Relaxed structures from a DFT study of Sc on Ru's site at the coherent twin boundary on (111) in Ru (Fm-3m)

They can include metastable forms and reference structures, such as a clean host or a free molecule. Learned potentials proposed many of the starting structures, and made any amorphous part.

A guest at one site (Ru191Sc), relaxed in r2SCAN:
192
Lattice="8.0305 -4.6364 0 0 9.2729 0 0 0 34.8831" pbc="T T T"
Ru 4.015 -2.318 0.041
Ru 6.653 -2.251 0.041
Sc 0 0 0.041
Ru 2.754 0 0.041
Ru 5.354 0 0.041
Ru 4.015 2.318 0.041
Ru 6.653 2.251 0.041
Ru 1.377 2.385 0.041
Ru 0 4.636 0.041
Ru 2.677 4.636 0.041
Ru 5.276 4.636 0.041
Ru 1.377 6.888 0.041
Ru 5.384 -3.108 2.212
Ru 4.005 -0.783 2.242
Ru 6.706 -0.777 2.242
Ru 2.647 1.528 2.212
Ru 5.35 1.559 2.242
Ru 1.325 3.86 2.242
Ru 4.026 3.854 2.242
Ru 0 6.217 2.212
Ru 2.68 6.196 2.242
Ru 1.381 -0.797 2.308
Ru 0 1.595 2.308
Ru 6.649 3.839 2.308
Ru 6.699 -3.867 4.413
Ru 2.687 -1.551 4.406
Ru 5.354 -1.54 4.414
Ru 1.332 0.769 4.413
Ru 4.02 0.769 4.414
Ru 6.687 0.771 4.414
Ru 0 3.102 4.406
Ru 2.676 3.096 4.414
Ru 5.344 3.085 4.406
Ru 1.343 5.407 4.414
Ru 4.011 5.406 4.414
Ru 0 7.735 4.413
Ru 4.019 -2.321 6.634
Ru 6.689 -2.317 6.643
Ru 0 0 6.638
Ru 2.679 0.002 6.643
Ru 5.354 0 6.619
Ru 1.341 2.319 6.643
Ru 4.011 2.316 6.634
Ru 6.693 2.315 6.643
Ru 0 4.641 6.634
Ru 2.677 4.636 6.619
Ru 5.351 4.638 6.643
Ru 1.338 6.952 6.643
Ru 5.354 -3.091 8.773
Ru 1.338 -0.773 8.774
Ru 4.017 -0.773 8.77
Ru 6.692 -0.772 8.77
Ru 0 1.545 8.774
Ru 2.677 1.545 8.773
Ru 5.353 1.544 8.77
Ru 1.339 3.865 8.77
Ru 4.014 3.864 8.77
Ru 6.692 3.864 8.774
Ru 0 6.182 8.773
Ru 2.678 6.181 8.77
Ru 4.013 -2.317 10.907
Ru 6.693 -2.317 10.908
Ru 0 0 10.91
Ru 2.677 -0.001 10.908
Ru 5.354 0 10.903
Ru 1.338 2.319 10.908
Ru 4.018 2.32 10.907
Ru 6.691 2.318 10.908
Ru 0 4.633 10.907
Ru 2.677 4.636 10.903
Ru 5.353 4.635 10.908
Ru 1.34 6.955 10.908
Ru 6.692 -3.863 13.13
Ru 2.676 -1.545 13.13
Ru 5.353 -1.546 13.13
Ru 1.339 0.773 13.13
Ru 4.015 0.774 13.13
Ru 6.693 0.772 13.13
Ru 0 3.09 13.13
Ru 2.678 3.091 13.13
Ru 5.354 3.091 13.13
Ru 1.338 5.409 13.13
Ru 4.015 5.41 13.13
Ru 0 7.727 13.13
Ru 5.353 -3.091 15.293
Ru 1.338 -0.773 15.295
Ru 4.015 -0.773 15.294
Ru 6.692 -0.773 15.294
Ru 0 1.545 15.295
Ru 2.677 1.546 15.293
Ru 5.354 1.545 15.294
Ru 1.339 3.864 15.294
Ru 4.015 3.864 15.294
Ru 6.692 3.864 15.295
Ru 0 6.182 15.293
Ru 2.677 6.182 15.294
Ru 4.015 -2.318 17.482
Ru 6.692 -2.318 17.482
Ru 0 0 17.482
Ru 2.677 0 17.482
Ru 5.354 0 17.482
Ru 1.338 2.318 17.482
Ru 4.015 2.318 17.482
Ru 6.692 2.318 17.482
Ru 0 4.636 17.482
Ru 2.677 4.636 17.482
Ru 5.354 4.636 17.482
Ru 1.338 6.955 17.482
Ru 6.692 -3.864 19.67
Ru 2.677 -1.546 19.671
Ru 5.354 -1.545 19.671
Ru 1.338 0.773 19.67
Ru 4.015 0.773 19.671
Ru 6.692 0.773 19.671
Ru 0 3.091 19.671
Ru 2.677 3.091 19.671
Ru 5.353 3.091 19.671
Ru 1.339 5.409 19.671
Ru 4.015 5.409 19.671
Ru 0 7.728 19.67
Ru 5.354 -3.091 21.834
Ru 1.339 -0.773 21.835
Ru 4.015 -0.774 21.835
Ru 6.693 -0.772 21.835
Ru 0 1.546 21.835
Ru 2.676 1.545 21.834
Ru 5.353 1.546 21.835
Ru 1.338 3.864 21.835
Ru 4.015 3.863 21.835
Ru 6.692 3.863 21.835
Ru 0 6.183 21.834
Ru 2.678 6.182 21.835
Ru 4.018 -2.32 24.058
Ru 6.691 -2.318 24.057
Ru 0 0 24.055
Ru 2.677 0.001 24.057
Ru 5.354 0 24.062
Ru 1.34 2.318 24.057
Ru 4.013 2.317 24.058
Ru 6.693 2.317 24.057
Ru 0 4.64 24.058
Ru 2.677 4.636 24.062
Ru 5.353 4.638 24.057
Ru 1.338 6.954 24.057
Ru 6.692 -3.864 26.191
Ru 2.677 -1.545 26.191
Ru 5.353 -1.544 26.194
Ru 1.338 0.773 26.191
Ru 4.017 0.773 26.194
Ru 6.692 0.772 26.194
Ru 0 3.091 26.191
Ru 2.678 3.092 26.194
Ru 5.354 3.091 26.191
Ru 1.339 5.408 26.194
Ru 4.014 5.409 26.194
Ru 0 7.727 26.191
Ru 4.011 -2.316 28.331
Ru 6.693 -2.315 28.322
Ru 0 0 28.326
Ru 2.679 -0.002 28.322
Ru 5.354 0 28.345
Ru 1.338 2.321 28.322
Ru 4.019 2.321 28.331
Ru 6.689 2.317 28.322
Ru 0 4.632 28.331
Ru 2.677 4.636 28.345
Ru 5.351 4.635 28.322
Ru 1.341 6.954 28.322
Ru 5.344 -3.085 30.559
Ru 1.332 -0.769 30.551
Ru 4.02 -0.769 30.551
Ru 6.687 -0.771 30.551
Ru 0 1.538 30.551
Ru 5.354 1.54 30.551
Ru 2.687 1.551 30.559
Ru 1.343 3.866 30.551
Ru 4.011 3.867 30.551
Ru 6.699 3.867 30.551
Ru 0 6.171 30.559
Ru 2.676 6.176 30.551
Ru 6.649 -3.839 32.657
Ru 5.35 -1.559 32.723
Ru 1.381 0.797 32.657
Ru 4.005 0.783 32.723
Ru 6.706 0.777 32.723
Ru 2.68 3.077 32.723
Ru 1.325 5.413 32.723
Ru 4.026 5.419 32.723
Ru 0 7.678 32.657
Ru 2.647 -1.528 32.753
Ru 0 3.056 32.753
Ru 5.384 3.108 32.753
